Relaxed surfaces of Zr7C8Hf2SbIn (P3m1)

Miller indices refer to the conventional cell with roughly a = 3.3 Å, c = 28.9 Å. A slab's termination, or an adsorbate's site, needn't be the most stable one. Unless it was free, the lattice is the bulk crystal's, which may come from another functional.

A (0001) slab (8 C, 2 Hf, 1 In, 1 Sb and 7 Zr atoms), relaxed in r2SCAN with the first 13 atoms held:
19
Lattice="3.3407 0 0 -1.6703 2.8931 0 0 0 41.0652" pbc="T T F"
Zr 0 0 12.548
C 1.67 0.964 13.831
Zr 0 1.929 15.221
C 0 0 16.566
Hf 1.67 0.964 17.889
C 0 1.929 19.212
Zr 0 0 20.564
C 1.67 0.964 21.939
Hf 0 1.929 23.244
C 0 0 24.586
Zr 1.67 0.964 25.919
C 0 1.929 27.316
Zr 0 0 28.61
In 0 0 7.396
Zr 1.67 0.964 9.897
C 0 1.929 11.063
C 1.67 0.964 30.085
Zr 0 1.929 31.264
Sb 0 0 33.698

A (10-13) slab (32 C, 8 Hf, 4 In, 4 Sb and 28 Zr atoms), relaxed in r2SCAN with the first 30 atoms held:
76
Lattice="3.3407 0 0 1.6703 30.2188 0 0 0 25.7362" pbc="T T F"
Zr 3.341 16.956 10.864
C 3.341 23.895 10.931
Hf 1.67 0.627 11.002
C 1.67 7.721 11.115
In 1.67 14.38 11.099
Zr 1.67 22.33 11.469
Zr 3.341 6.043 11.619
C 1.67 29.319 11.551
C 3.341 20.721 11.993
Zr 3.341 27.725 12.08
C 1.67 4.527 12.171
Zr 1.67 19.215 12.548
C 1.67 26.153 12.615
Zr 3.341 2.912 12.694
Sb 3.341 10.79 13.042
C 3.341 17.51 13.044
C 1.67 1.358 13.235
Hf 3.341 24.608 13.159
Zr 1.67 8.317 13.308
Zr 1.67 16.125 13.635
C 1.67 23.064 13.703
Hf 1.67 30.015 13.773
C 3.341 6.89 13.887
In 3.341 13.549 13.87
Zr 3.341 21.499 14.24
C 3.341 28.488 14.322
Zr 1.67 5.213 14.39
C 1.67 19.89 14.764
C 3.341 3.696 14.943
Zr 1.67 26.894 14.851
Sb 3.341 12.343 7.062
C 3.341 18.947 7.708
Zr 1.67 9.952 7.757
Hf 3.341 26.092 7.846
C 1.67 2.712 7.937
Zr 1.67 17.794 8.007
In 3.341 15.021 8.225
C 1.67 24.777 8.172
Hf 3.341 1.437 8.336
C 3.341 8.614 8.323
Zr 3.341 23.105 8.826
C 3.341 30.07 8.85
Zr 1.67 6.906 8.951
C 1.67 21.657 9.27
C 3.341 5.496 9.406
Zr 1.67 28.629 9.386
Zr 3.341 20.036 9.665
C 3.341 26.95 9.79
Zr 1.67 3.766 9.853
Sb 1.67 11.646 10.131
C 1.67 18.3 10.249
C 3.341 2.18 10.458
Zr 3.341 9.176 10.532
Hf 1.67 25.43 10.469
Zr 3.341 18.341 15.268
Zr 1.67 2.091 15.398
C 3.341 25.327 15.388
C 1.67 16.698 15.868
Hf 1.67 23.783 15.983
C 3.341 0.543 16.052
Zr 3.341 7.392 16.134
Sb 1.67 9.807 16.281
Zr 3.341 15.259 16.376
C 3.341 22.115 16.434
Hf 3.341 29.143 16.44
C 1.67 5.955 16.631
In 1.67 12.698 16.609
Zr 1.67 20.674 16.88
C 1.67 27.743 17.019
Zr 3.341 4.39 17.056
C 3.341 18.992 17.561
Zr 3.341 26.11 17.562
C 1.67 2.777 17.697
Zr 1.67 17.623 17.91
C 1.67 24.791 17.916
Zr 3.341 1.382 18.048

A (10-12) slab (32 C, 8 Hf, 4 In, 4 Sb and 28 Zr atoms), relaxed in r2SCAN with the first 28 atoms held:
76
Lattice="3.3407 0 0 0 29.5182 0 0 0 26.2463" pbc="T T F"
C 0 27.435 11.018
C 1.67 3.375 11.125
C 0 8.944 11.255
Zr 0 20.522 11.603
Hf 1.67 25.948 11.704
Hf 0 1.87 11.808
Zr 1.67 7.321 11.914
C 1.67 18.87 12.256
C 0 24.462 12.39
C 1.67 0.402 12.498
C 0 5.864 12.606
Sb 1.67 12.18 12.885
Zr 0 17.547 12.975
Zr 1.67 22.954 13.072
Zr 0 28.383 13.174
Zr 1.67 4.304 13.278
Zr 0 9.744 13.382
In 1.67 15.005 13.45
C 0 21.402 13.745
C 1.67 26.868 13.855
C 0 2.808 13.962
C 1.67 8.377 14.092
Zr 1.67 19.954 14.44
Hf 0 25.381 14.541
Hf 1.67 1.303 14.645
Zr 0 6.754 14.751
C 0 18.303 15.093
C 1.67 23.895 15.227
Zr 0 10.643 7.639
In 1.67 15.274 7.696
Zr 0 29.383 7.704
Zr 1.67 5.352 7.795
C 1.67 28.076 8.19
C 0 3.996 8.32
C 1.67 9.457 8.326
C 0 22.254 8.324
Zr 1.67 21.058 8.787
Hf 0 26.492 9.027
Hf 1.67 2.49 9.111
Zr 0 7.947 9.178
Sb 0 12.791 9.491
C 0 19.372 9.5
C 0 0.977 9.586
C 1.67 25.151 9.577
C 1.67 6.396 9.709
Zr 1.67 18.129 10.098
Zr 0 23.499 10.154
Zr 1.67 28.95 10.43
Zr 0 4.925 10.52
Zr 1.67 10.366 10.528
In 0 15.53 10.571
C 1.67 21.977 10.901
C 0 29.328 15.328
C 1.67 5.282 15.441
Zr 1.67 16.932 15.821
Zr 0 22.355 15.834
Sb 0 11.649 15.989
Zr 1.67 27.825 16.062
Zr 0 3.75 16.159
In 0 14.459 16.229
Zr 1.67 9.065 16.358
C 1.67 2.202 16.736
C 1.67 20.874 16.66
C 0 26.177 16.661
C 0 7.786 16.867
Zr 0 19.297 17.173
Hf 1.67 24.84 17.214
Hf 0 0.788 17.36
Zr 1.67 6.146 17.579
C 1.67 29.074 17.925
C 0 4.949 18.049
C 1.67 17.784 18.033
C 0 23.26 18.068
Sb 1.67 11.296 18.453
Zr 0 16.531 18.539
Zr 1.67 21.959 18.553

A (10-11) slab (32 C, 8 Hf, 4 In, 4 Sb and 28 Zr atoms), relaxed in r2SCAN with the first 27 atoms held:
76
Lattice="3.3407 0 0 1.6703 29.0898 0 0 0 26.1475" pbc="T T F"
C 1.67 0.887 11.209
Zr 3.341 10.271 11.177
Zr 1.67 20.536 11.234
Zr 1.67 4.847 11.604
C 1.67 24.535 11.634
C 1.67 8.979 12.017
C 3.341 18.956 12.045
Zr 1.67 28.513 12.031
C 3.341 3.425 12.431
Zr 3.341 23.1 12.46
Zr 3.341 7.429 12.832
Zr 1.67 17.71 12.89
C 3.341 27.072 12.857
Hf 1.67 1.994 13.258
Sb 3.341 12.36 13.324
C 1.67 21.621 13.281
In 3.341 15.226 13.611
C 1.67 6.046 13.663
Hf 1.67 25.659 13.684
C 3.341 0.599 14.087
Zr 1.67 9.983 14.056
Zr 3.341 20.248 14.113
Zr 3.341 4.559 14.483
C 3.341 24.247 14.513
C 3.341 8.692 14.896
C 1.67 18.669 14.924
Zr 3.341 28.225 14.91
Sb 3.341 12.669 6.901
Hf 1.67 2.497 7.756
C 1.67 21.975 7.814
In 3.341 15.451 7.927
C 1.67 6.503 8.189
Hf 1.67 26.149 8.175
C 3.341 1.246 8.344
Zr 1.67 10.537 8.255
Zr 3.341 20.8 8.358
Zr 3.341 5.271 8.743
C 3.341 24.975 8.765
C 3.341 9.435 9.132
C 1.67 19.217 9.255
Zr 3.341 28.859 9.288
C 1.67 3.635 9.531
Zr 1.67 23.294 9.516
Zr 1.67 7.734 9.896
Zr 3.341 18.008 9.918
C 1.67 27.395 9.922
Sb 1.67 12.646 10.273
C 3.341 21.922 10.401
Hf 3.341 2.338 10.464
C 3.341 6.327 10.764
In 1.67 15.461 10.803
Hf 3.341 25.903 10.882
C 1.67 3.131 15.304
Zr 1.67 22.813 15.276
Zr 1.67 7.142 15.666
C 1.67 26.756 15.734
Zr 3.341 17.334 15.778
Hf 3.341 1.694 16.164
C 3.341 21.349 16.235
In 1.67 14.846 16.512
C 3.341 5.829 16.567
Hf 3.341 25.429 16.572
Sb 1.67 12.01 16.713
C 1.67 0.272 16.891
Zr 1.67 19.836 16.872
Zr 3.341 9.645 16.978
Zr 1.67 4.198 17.288
C 1.67 23.813 17.387
Zr 1.67 27.962 17.718
C 1.67 8.27 17.792
C 3.341 3.048 17.923
C 3.341 18.421 17.888
Zr 3.341 22.615 18.009
C 3.341 26.714 18.338
Zr 3.341 6.918 18.402
Zr 1.67 17.225 18.512
